Relaxed surfaces of BiAlB2O6 (R-3)

Miller indices refer to the conventional cell with roughly a = 4.7 Å, c = 16.0 Å. A slab's termination, or an adsorbate's site, needn't be the most stable one. Unless it was free, the lattice is the bulk crystal's, which may come from another functional.

A (10-14) slab with CO added as an adsorbate (6 Al, 12 B, 6 Bi, 1 C and 37 O atoms), relaxed in r2SCAN with the first 20 atoms held:
62
Lattice="4.7765 7.5498 0 -4.7765 7.5498 0 0 0 22.117" pbc="T T F"
O -0.359 6.896 6.33
O -0.356 14.445 6.326
O 1.067 3.274 6.453
O 1.066 10.823 6.454
B 0.09 0.489 6.903
Bi -2.288 5.956 6.882
Bi 2.492 5.963 6.882
B 0.088 8.037 6.909
O -1.228 3.866 6.974
O -3.315 8.27 7.027
O 1.461 8.268 7.028
O -1.229 11.415 6.973
B 0.159 3.96 7.178
Al -2.371 9.899 7.238
Al 2.407 9.899 7.237
B 0.158 11.509 7.178
O -0.801 1.368 7.532
O -0.8 8.918 7.542
O 0.607 4.854 8.135
O 0.604 12.405 8.133
O -1.603 6.257 9.008
O 3.173 6.251 8.991
O -2.808 10.135 9.009
O 1.953 10.139 9.007
O -3.812 6.878 9.704
O 0.965 6.883 9.692
Bi 0.003 1.499 9.8
Al -0.007 5.284 9.809
B -2.457 6.999 9.812
B 2.319 7.001 9.78
Bi -0.028 9.043 9.817
B -2.318 11.114 9.838
B 2.45 11.11 9.84
Al -0.003 12.832 9.808
O -0.972 3.683 9.937
O -0.966 11.235 9.928
O 1.602 4.315 10.626
O 2.819 7.972 10.615
O 1.597 11.866 10.63
O -1.966 7.958 10.664
O -0.59 5.698 11.502
O -0.631 13.254 11.487
O 0.776 1.655 12.02
O 0.802 9.204 12.07
B -0.147 6.605 12.447
Al 2.372 8.221 12.375
B -0.167 14.145 12.439
Al -2.432 8.237 12.468
O -3.558 6.669 12.635
O 1.239 6.71 12.647
O 3.307 9.849 12.595
O -1.45 9.874 12.562
B -0.097 2.523 12.692
Bi -2.485 4.606 12.727
Bi 2.294 4.604 12.721
B -0.079 10.091 12.698
O -1.054 7.284 13.178
O 3.722 7.303 13.169
O 0.381 3.627 13.314
O 0.37 11.22 13.299
C -2.986 8.575 14.657
O -3.183 8.62 15.762

A (10-14) slab with H2O added as an adsorbate (6 Al, 12 B, 6 Bi, 2 H and 37 O atoms), relaxed in r2SCAN with the first 20 atoms held:
63
Lattice="4.7765 7.5498 0 -4.7765 7.5498 0 0 0 22.117" pbc="T T F"
O -0.359 6.896 6.33
O -0.356 14.445 6.326
O 1.067 3.274 6.453
O 1.066 10.823 6.454
B 0.09 0.489 6.903
Bi -2.288 5.956 6.882
Bi 2.492 5.963 6.882
B 0.088 8.037 6.909
O -1.228 3.866 6.974
O -3.315 8.27 7.027
O 1.461 8.268 7.028
O -1.229 11.415 6.973
B 0.159 3.96 7.178
Al -2.371 9.899 7.238
Al 2.407 9.899 7.237
B 0.158 11.509 7.178
O -0.801 1.368 7.532
O -0.8 8.918 7.542
O 0.607 4.854 8.135
O 0.604 12.405 8.133
O -1.601 6.263 9.015
O 3.177 6.252 8.99
O -2.811 10.133 9.007
O 1.959 10.132 9.008
O -3.812 6.876 9.711
O 0.972 6.886 9.692
Bi 0.008 1.496 9.796
Al -0.005 5.288 9.811
B -2.457 7 9.825
B 2.326 7 9.785
Bi -0.036 9.036 9.824
B -2.319 11.113 9.835
B 2.451 11.106 9.838
Al -0.008 12.83 9.805
O -0.973 3.686 9.95
O -0.967 11.232 9.919
O 1.603 4.313 10.625
O 2.83 7.961 10.628
O 1.594 11.861 10.625
O -1.97 7.96 10.678
O -0.581 5.725 11.5
O -0.656 13.245 11.483
O 0.771 1.669 12.008
O 0.807 9.192 12.072
Al 2.381 8.204 12.385
B -0.158 14.12 12.423
B -0.134 6.612 12.462
Al -2.437 8.251 12.499
O -1.439 9.88 12.546
O -3.549 6.631 12.592
O 3.299 9.83 12.613
B -0.108 2.531 12.678
Bi -2.467 4.597 12.708
Bi 2.287 4.56 12.728
O 1.253 6.707 12.672
B -0.068 10.09 12.693
O -1.045 7.282 13.203
O 3.769 7.303 13.188
O 0.342 3.663 13.269
O 0.385 11.216 13.297
H -3.941 8.08 14.433
O -3.071 8.517 14.412
H -2.461 7.951 14.905

A (10-14) slab (6 Al, 12 B, 6 Bi and 36 O atoms), relaxed in r2SCAN with the first 20 atoms held:
60
Lattice="4.7765 7.5498 0 -4.7765 7.5498 0 0 0 22.117" pbc="T T F"
O -0.359 6.896 6.33
O -0.356 14.445 6.326
O 1.067 3.274 6.453
O 1.066 10.823 6.454
B 0.09 0.489 6.903
Bi -2.288 5.956 6.882
Bi 2.492 5.963 6.882
B 0.088 8.037 6.909
O -1.228 3.866 6.974
O -3.315 8.27 7.027
O 1.461 8.268 7.028
O -1.229 11.415 6.973
B 0.159 3.96 7.178
Al -2.371 9.899 7.238
Al 2.407 9.899 7.237
B 0.158 11.509 7.178
O -0.801 1.368 7.532
O -0.8 8.918 7.542
O 0.607 4.854 8.135
O 0.604 12.405 8.133
O -1.607 6.246 8.992
O 3.171 6.252 8.992
O -2.818 10.142 9.007
O 1.96 10.142 9.005
O -3.815 6.881 9.688
O 0.962 6.882 9.691
Bi -0.005 1.508 9.805
Al -0.002 5.281 9.813
B -2.461 6.998 9.779
B 2.316 7 9.783
Bi -0.005 9.057 9.809
B -2.324 11.118 9.84
B 2.453 11.115 9.842
Al -0.005 12.833 9.811
O -0.969 3.681 9.937
O -0.97 11.233 9.933
O 1.598 4.319 10.628
O -1.967 7.974 10.612
O 2.81 7.976 10.616
O 1.598 11.866 10.629
O -0.616 5.712 11.489
O -0.617 13.264 11.487
O 0.782 1.65 12.068
O 0.786 9.202 12.076
B -0.17 6.61 12.442
Al -2.419 8.218 12.378
Al 2.359 8.22 12.384
B -0.169 14.161 12.442
O -3.559 6.704 12.646
O 1.217 6.704 12.647
O -1.478 9.85 12.589
O 3.301 9.852 12.597
B -0.101 2.531 12.708
Bi -2.503 4.605 12.74
Bi 2.277 4.611 12.742
B -0.104 10.079 12.71
O -1.078 7.297 13.166
O 3.7 7.296 13.168
O 0.352 3.67 13.286
O 0.343 11.221 13.289
